Relaxed surfaces of PLi3Be2O4F4 (I-4)

Miller indices refer to the conventional cell with roughly a = 6.2 Å, c = 14.6 Å. A slab's termination, or an adsorbate's site, needn't be the most stable one. Unless it was free, the lattice is the bulk crystal's, which may come from another functional.

A (101) slab (16 Be, 32 F, 24 Li, 32 O and 8 P atoms), relaxed in r2SCAN with the first 40 atoms held:
112
Lattice="8.5415 0 0 -4.0125 11.5857 0 0 0 25.6075" pbc="T T F"
F 7.318 2.094 10.874
F 1.041 7.887 10.874
F -0.226 5.15 11.308
F 2.038 10.943 11.308
Li 0 3.339 11.421
Li 2.265 9.132 11.421
Li 7.631 0.356 11.522
O 4.44 1.37 11.492
Li 1.354 6.149 11.522
O -1.837 7.162 11.492
F 5.875 4.76 11.883
F -0.402 10.552 11.883
F 2.923 3.912 12.107
Be -1.438 5.721 12.072
F -3.354 9.704 12.107
Be 0.827 11.514 12.072
F 1.504 1.036 12.755
Li 3.106 2.125 12.838
F 3.768 6.829 12.755
Li 5.371 7.918 12.838
Li 4.271 5.009 12.853
Li -2.006 10.801 12.853
F 0.055 3.064 13.229
F 2.319 8.857 13.229
O 7.594 0.716 13.501
O 1.317 6.509 13.501
O -1.082 5.787 13.644
O 1.182 11.58 13.644
Be 0.374 1.624 13.676
Be 2.638 7.417 13.676
O 5.852 2.366 14.237
Li 7.188 3.868 14.183
O -0.425 8.159 14.237
Li 0.911 9.661 14.183
P 6.277 0.885 14.284
P 0 6.678 14.284
F 4.517 4.534 14.666
F -1.76 10.327 14.666
O 3.264 2.297 14.865
O 5.529 8.089 14.865
F -0.25 11.39 7.248
F 2.412 2.095 7.305
F 4.485 8.051 7.505
Be 2.641 0.712 7.804
O -2.704 11.358 7.891
O 3.642 5.566 7.966
O 3.335 10.813 8.017
Li 1.468 11.344 8.002
O 1.17 4.852 8.077
Li 1.112 2.885 8.239
Be 4.567 6.783 8.174
Li 3.076 8.966 8.274
O -0.36 1.543 8.543
O 1.905 7.242 8.535
P 8.51 0.023 8.583
Li -0.568 5.225 8.646
P 2.253 5.743 8.631
Li -1.088 10.256 8.778
F 0.672 9.442 8.909
F 6.841 3.751 8.992
O 5.554 1.421 9.178
Li 5.101 4.505 9.245
O -0.66 7.148 9.21
Be 6.964 2.19 9.343
Be 0.734 7.972 9.338
O 3.153 0.771 9.433
O 5.544 6.515 9.356
O -2.308 8.951 9.816
O 3.923 3.168 9.865
P 4.255 1.659 9.967
P -1.948 7.477 9.97
O 2.468 5.397 10.147
O -3.85 11.193 10.095
F 1.39 3.048 10.323
F 3.695 8.807 10.296
Be 2.664 3.859 10.534
Be 4.95 9.691 10.495
Li 2.705 5.279 15.004
Li -3.464 11.165 14.987
Be 4.67 3.033 15.073
Be -1.578 8.837 15.115
O 0.893 1.544 15.209
O 3.167 7.357 15.232
O 0.239 6.211 15.74
P 4.28 8.289 15.714
O 3.923 9.798 15.717
O 6.448 0.454 15.767
P 2.034 2.39 15.789
O 1.668 3.888 15.921
F 1.332 9.715 16.002
F -0.938 3.943 16.056
Be 2.581 10.532 16.323
Be 0.353 4.716 16.411
F 5.04 2.935 16.638
F -1.234 8.737 16.633
Li 5.149 1.097 17.048
O 2.374 1.805 17.169
Li 6.233 4.189 17.157
O 4.537 7.995 17.224
Li -0.642 7.043 17.313
Li 0.324 9.42 17.521
Be 2.493 0.361 17.628
F 5.909 5.88 17.789
F 2.777 10.611 17.848
F -0.124 11.426 17.775
F 0.362 5.082 17.912
Be 4.613 6.603 17.857
Li 4.475 9.939 17.869
F -2.654 11.068 17.921
F 0.616 7.829 18.378
F 3.421 6.017 18.464
Li 1.59 6.348 18.48

A (100) slab (16 Be, 32 F, 24 Li, 32 O and 8 P atoms), relaxed in r2SCAN:
112
Lattice="6.2197 0 0 0 14.6445 0 0 0 26.5847" pbc="T T F"
F 6.152 8.023 7.127
F 3.058 11.997 7.071
Be 1.019 8.889 7.496
Be 4.101 12.897 7.495
O 2.475 8.398 7.646
F 4.042 14.371 7.725
O 5.506 12.383 7.838
O 0.849 10.385 7.889
Li 2.967 10.382 7.991
O 4.046 6.423 8.238
F 2.01 2.566 8.39
Li 5.865 6.864 8.537
Li 2.56 0.771 8.565
P 5.966 11.15 8.642
Li 3.368 3.843 8.725
P 2.927 7.314 8.682
Li 5.825 14.311 8.682
F 1.405 13.874 8.846
O 4.751 10.241 8.882
F 4.835 2.575 8.972
O 1.669 6.461 9.018
Li 0.453 3.078 9.093
O 3.324 8.167 9.94
F 5.9 8.197 10.023
Be 4.639 9.09 10.04
O 0.332 11.688 9.961
Be 1.491 12.867 10.054
F 3.363 0.824 10.214
F 0.339 4.595 10.199
F 2.859 12.208 10.212
Be 4.573 1.763 10.303
Be 1.6 5.534 10.316
O 5.888 0.824 10.452
O 2.887 4.559 10.505
F 4.615 9.871 11.406
O 1.235 13.755 11.391
O 4.38 2.83 11.486
F 1.493 6.439 11.567
Li 3.105 10.988 11.631
P 3.108 3.669 11.739
Li 6.163 7.412 11.699
Li 0.01 10.868 11.749
Li 3.114 14.331 11.71
P 0.009 14.622 11.706
Li 3.057 7.499 11.768
O 1.831 2.826 11.934
Li 6.196 3.708 11.855
F 4.619 6.462 12.018
O 5.009 13.739 12.02
F 1.61 9.876 12.11
O 0.315 0.878 12.914
O 3.339 4.46 13.039
Be 1.649 1.762 13.126
F 2.877 0.838 13.216
Be 4.528 5.524 13.239
F 3.465 12.045 13.176
Be 4.802 12.846 13.346
F 5.865 4.723 13.408
F 0.233 8.16 13.369
Be 1.461 9.084 13.459
O 5.991 11.782 13.545
O 2.795 8.2 13.671
F 1.499 2.554 14.475
O 4.321 6.417 14.564
F 4.71 13.784 14.567
O 1.279 10.148 14.651
Li 3.134 11.03 14.73
Li 0.052 0.177 14.817
Li 3.1 3.545 14.835
P 0.001 10.991 14.846
Li 3.167 0.09 14.886
Li 6.215 7.008 14.875
P 3.101 7.299 14.878
Li 0.005 3.665 14.954
F 1.617 13.761 15.018
O 4.95 10.153 15.099
F 4.715 2.548 15.178
O 1.875 6.433 15.194
O 3.442 8.146 16.132
O 0.223 11.881 16.08
Be 4.756 9.085 16.282
Be 1.51 12.857 16.269
F 0.251 4.886 16.373
F 5.967 8.146 16.371
F 2.771 11.917 16.386
Be 4.69 1.768 16.545
Be 1.619 5.545 16.53
O 6.005 0.844 16.645
F 3.43 0.874 16.562
O 2.778 4.366 16.624
Li 2.657 10.4 17.491
F 4.494 9.898 17.612
O 1.44 13.783 17.567
O 4.578 2.919 17.703
F 1.705 6.551 17.739
P 3.364 3.827 17.943
Li 3.504 6.989 17.903
Li 5.961 11.165 17.86
P 0.183 14.637 17.902
Li 0.55 8.093 18.02
Li 3.465 14.186 18.048
F 1.1 9.888 18.195
O 5.283 13.745 18.346
Li 0.143 3.059 18.594
O 2.261 3.063 18.696
O 3.823 5.061 18.747
O 0.635 1.076 18.939
F 5.288 7.049 18.86
Be 2.09 1.567 19.089
Be 5.228 5.575 19.09
F 3.178 0.701 19.457
F 0.051 4.675 19.514

A (101) slab (16 Be, 32 F, 24 Li, 32 O and 8 P atoms), relaxed in r2SCAN with the first 40 atoms held:
112
Lattice="8.5415 0 0 -4.0125 11.5857 0 0 0 25.5928" pbc="T T F"
F 7.318 2.094 10.874
F 1.041 7.887 10.874
F -0.226 5.15 11.308
F 2.038 10.943 11.308
Li 0 3.339 11.421
Li 2.265 9.132 11.421
Li 7.631 0.356 11.522
O 4.44 1.37 11.492
Li 1.354 6.149 11.522
O -1.837 7.162 11.492
F 5.875 4.76 11.883
F -0.402 10.552 11.883
F 2.923 3.912 12.107
Be -1.438 5.721 12.072
F -3.354 9.704 12.107
Be 0.827 11.514 12.072
F 1.504 1.036 12.755
Li 3.106 2.125 12.838
F 3.768 6.829 12.755
Li 5.371 7.918 12.838
Li 4.271 5.009 12.853
Li -2.006 10.801 12.853
F 0.055 3.064 13.229
F 2.319 8.857 13.229
O 7.594 0.716 13.501
O 1.317 6.509 13.501
O -1.082 5.787 13.644
O 1.182 11.58 13.644
Be 0.374 1.624 13.676
Be 2.638 7.417 13.676
O 5.852 2.366 14.237
Li 7.188 3.868 14.183
O -0.425 8.159 14.237
Li 0.911 9.661 14.183
P 6.277 0.885 14.284
P 0 6.678 14.284
F 4.517 4.534 14.666
F -1.76 10.327 14.666
O 3.264 2.297 14.865
O 5.529 8.089 14.865
F 2.412 2.095 7.304
F -0.252 11.388 7.251
F 4.485 8.05 7.504
Be 2.64 0.712 7.807
O -2.704 11.358 7.89
O 3.642 5.566 7.967
O 3.335 10.812 8.016
Li 1.467 11.34 8.005
O 1.17 4.851 8.077
Li 1.11 2.883 8.235
Be 4.566 6.784 8.176
Li 3.081 8.967 8.281
O -0.361 1.541 8.543
O 1.905 7.242 8.536
P 8.51 0.021 8.584
Li -0.569 5.226 8.643
P 2.253 5.743 8.631
Li -1.096 10.247 8.763
F 0.669 9.44 8.907
F 6.841 3.75 8.989
O 5.553 1.421 9.178
Li 5.097 4.5 9.225
O -0.66 7.146 9.211
Be 6.965 2.189 9.343
Be 0.733 7.972 9.338
O 3.151 0.775 9.433
O 5.544 6.513 9.356
O -2.309 8.95 9.814
O 3.925 3.17 9.866
P 4.254 1.659 9.967
P -1.948 7.476 9.97
O 2.467 5.397 10.147
O -3.85 11.192 10.095
F 1.391 3.049 10.324
F 3.695 8.807 10.295
Be 2.664 3.86 10.53
Be 4.952 9.691 10.505
Li 2.759 5.386 14.931
Be 4.686 3.029 15.067
Be -1.578 8.839 15.117
O 0.893 1.621 15.243
O 3.159 7.341 15.192
Li -3.235 11.152 15.582
P 2.028 2.499 15.738
P 4.267 8.269 15.715
O 3.891 9.755 15.738
O 6.475 0.466 15.77
O 1.708 4.016 15.802
O 0.229 6.24 15.754
F -0.899 3.932 16.022
F 1.309 9.761 15.959
Be 0.346 4.769 16.35
Be 2.599 10.539 16.3
F 5.066 2.93 16.646
F -1.191 8.737 16.636
Li 6.284 4.186 17.116
Li 5.389 1.118 17.15
O 2.346 2.131 17.223
O 4.41 7.836 17.217
Li -0.207 7.24 17.353
Li 0.193 9.722 17.43
F -2.565 11.274 17.364
Be 2.53 0.625 17.535
Be 4.712 6.397 17.64
F 6.091 5.879 17.721
F 3.911 0.13 17.803
Li 2.266 4.208 17.847
F 0.552 4.897 17.873
F 2.599 10.579 17.851
F 3.637 5.431 17.951
Li 2.65 8.749 18.147
F 0.949 8.268 18.301

A (110) slab (12 Be, 24 F, 18 Li, 24 O and 6 P atoms), relaxed in r2SCAN with the first 31 atoms held:
84
Lattice="8.5415 0 0 -4.0125 7.5404 0 0 0 27.2054" pbc="T T F"
O 2.69 2.771 11.428
O -0.906 3.984 11.379
F 5.618 0.148 11.64
F -0.055 1.551 11.553
O 2.074 5.16 11.883
Be -0.374 2.828 12.356
Li 0 0 12.521
Li 5.435 1.866 12.521
P 2.265 3.77 12.521
Li -0.906 5.675 12.521
Be 1.857 6.542 12.687
O 0.948 3.286 13.159
F 7.038 2.511 13.402
F 3.134 6.86 13.489
O 3.347 3.864 13.614
O 0.586 6.469 13.663
F 1.223 0.394 13.823
F -2.253 5.456 13.9
O 4.101 1.335 13.971
P 4.271 0 14.72
Li 0.911 2.018 14.72
Be 3.702 2.714 14.687
Li -2.006 3.77 14.72
Li 3.618 5.522 14.72
Be -2.404 6.768 14.753
F 4.931 3.196 15.541
O -1 7.063 15.47
F 2.491 2.505 15.618
O 5.371 0.214 15.777
O 4.955 6.541 15.826
F 2.21 5.321 15.951
F 2.077 5.217 7.134
F -0.88 3.83 7.205
O 5.103 6.392 7.171
O -0.251 1.256 7.485
Li -2.116 5.126 7.536
Li 2.342 3.627 7.911
Be -0.446 2.709 8.116
Be 2.022 6.277 8.109
P -3.936 7.445 8.096
O 3.218 6.977 8.795
F 0.931 3.03 8.855
F 0.795 6.632 8.859
O 1.054 0.097 9.306
O 6.95 2.627 9.341
F 3.495 4.007 9.337
Li 6.095 0.961 9.516
F 4.106 1.544 9.64
O -2.262 5.041 9.57
Li 1.257 1.806 10.232
P 6.546 3.733 10.323
Li 3.299 5.595 10.343
Be -2.616 6.442 10.299
Li 0.021 7.4 10.313
Be 3.896 2.9 10.357
O 5.293 3.23 11.083
F -1.413 6.872 11.217
F 4.728 6.217 11.264
F -0.602 3.948 15.944
O -0.239 1.386 16.243
Li 5.532 1.892 16.819
Be 1.894 6.603 16.754
P 0.006 0.014 16.917
Li 2.232 3.752 16.939
Be -0.436 2.8 17.004
Li -0.843 5.61 16.964
O 3.207 7.058 17.552
F 0.835 3.077 17.835
F 0.77 6.326 17.813
O 6.811 2.841 17.925
O 1.052 0.125 18.012
F 4.153 1.813 18.222
F 3.201 4.129 18.555
O -1.846 5.245 18.636
Li 3.926 0.071 18.859
Be 4.227 3.122 18.945
Li 3.349 5.922 19.13
P -1.801 3.785 19.197
Be -2.52 6.633 19.266
Li 0.572 2.269 19.487
O 5.366 3.475 19.832
F -1.439 7.469 19.966
O -0.657 3.491 20.108
F 4.753 6.38 20.06
